Relaxed crystal structures

NaInTe (Pnma), relaxed in r2SCAN:
{"group": "Pnma", "cell": {"a": 7.969, "b": 5.096, "c": 9.352}, "sites": [["Na", "4c", 0.1345, 0.25, 0.0859], ["In", "4c", 0.0043, 0.25, 0.6852], ["Te", "4c", 0.7303, 0.25, 0.0828]]}

CsAgTe (Pmma), relaxed in r2SCAN:
{"group": "Pmma", "cell": {"a": 5.945, "b": 5.341, "c": 7.838}, "sites": [["Cs", "2f", 0.25, 0.5, 0.6893], ["Ag", "2a", 0, 0, 0], ["Te", "2e", 0.25, 0, 0.2807]]}

CsTlTe (P21/m), relaxed in r2SCAN:
{"group": "P2_1/m", "cell": {"a": 6.089, "b": 4.88, "c": 9.16, "beta": 98.87}, "sites": [["Cs", "2e", 0.2797, 0.25, 0.6627], ["Tl", "2e", 0.7364, 0.25, 0.9864], ["Te", "2e", 0.1761, 0.25, 0.2339]]}

NaAsTe (R-3), relaxed in r2SCAN:
{"group": "R-3", "cell": {"a": 11.781, "c": 14.285}, "sites": [["Na", "18f", 0.7392, 0.841, 0.2236], ["As", "18f", 0.202, 0.0816, 0.0465], ["Te", "18f", 0.4292, 0.1791, 0.968]]}

KAsTe (R-3m), relaxed in r2SCAN:
{"group": "R-3m", "cell": {"a": 11.966, "c": 16.405}, "sites": [["K", "18h", 0.1385, 0.8615, 0.2209], ["As", "18h", 0.1013, 0.8987, 0.9603], ["Te", "18h", 0.1197, 0.8803, 0.6375]]}

CsAgTe (Cmcm), relaxed in HSEsol:
{"group": "Cmcm", "cell": {"a": 7.557, "b": 9.125, "c": 7.185}, "sites": [["Cs", "4c", 0, 0.6353, 0.25], ["Ag", "4a", 0, 0, 0], ["Te", "4c", 0, 0.2083, 0.25]]}

Al9Si8Te8 (R-3m), relaxed in r2SCAN:
{"group": "R-3m", "cell": {"a": 8, "c": 37.263}, "sites": [["Al", "6c", 0, 0, 0.2601], ["Al", "18h", 0.5026, 0.4974, 0.2573], ["Si", "6c", 0, 0, 0.3254], ["Si", "18h", 0.5011, 0.4989, 0.3228], ["Te", "6c", 0, 0, 0.1128], ["Te", "18h", 0.5011, 0.4989, 0.1106], ["Al", "3b", 0, 0, 0.5]]}

RbAgTe (Pmma), relaxed in r2SCAN:
{"group": "Pmma", "cell": {"a": 5.768, "b": 5.049, "c": 7.768}, "sites": [["Rb", "2f", 0.25, 0.5, 0.6854], ["Ag", "2a", 0, 0, 0], ["Te", "2e", 0.25, 0, 0.2876]]}

CsCuTe (Pmma), relaxed in HSEsol:
{"group": "Pmma", "cell": {"a": 5.656, "b": 5.337, "c": 7.385}, "sites": [["Cs", "2f", 0.25, 0.5, 0.7018], ["Cu", "2a", 0, 0, 0], ["Te", "2e", 0.25, 0, 0.2687]]}

CsAuTe (Pmma), relaxed in HSEsol:
{"group": "Pmma", "cell": {"a": 5.964, "b": 5.345, "c": 7.339}, "sites": [["Cs", "2f", 0.25, 0.5, 0.7058], ["Au", "2a", 0, 0, 0], ["Te", "2e", 0.25, 0, 0.2905]]}

CsAgTe (P213), relaxed in r2SCAN:
{"group": "P2_13", "cell": {"a": 7.7}, "sites": [["Cs", "4a", 0.1208, 0.1208, 0.1208], ["Ag", "4a", 0.3928, 0.3928, 0.3928], ["Te", "4a", 0.8291, 0.8291, 0.8291]]}

LiAgTe (F-43m), relaxed in HSEsol:
{"group": "F-43m", "cell": {"a": 6.525}, "sites": [["Li", "4d", 0.75, 0.75, 0.75], ["Ag", "4c", 0.25, 0.25, 0.25], ["Te", "4a", 0, 0, 0]]}
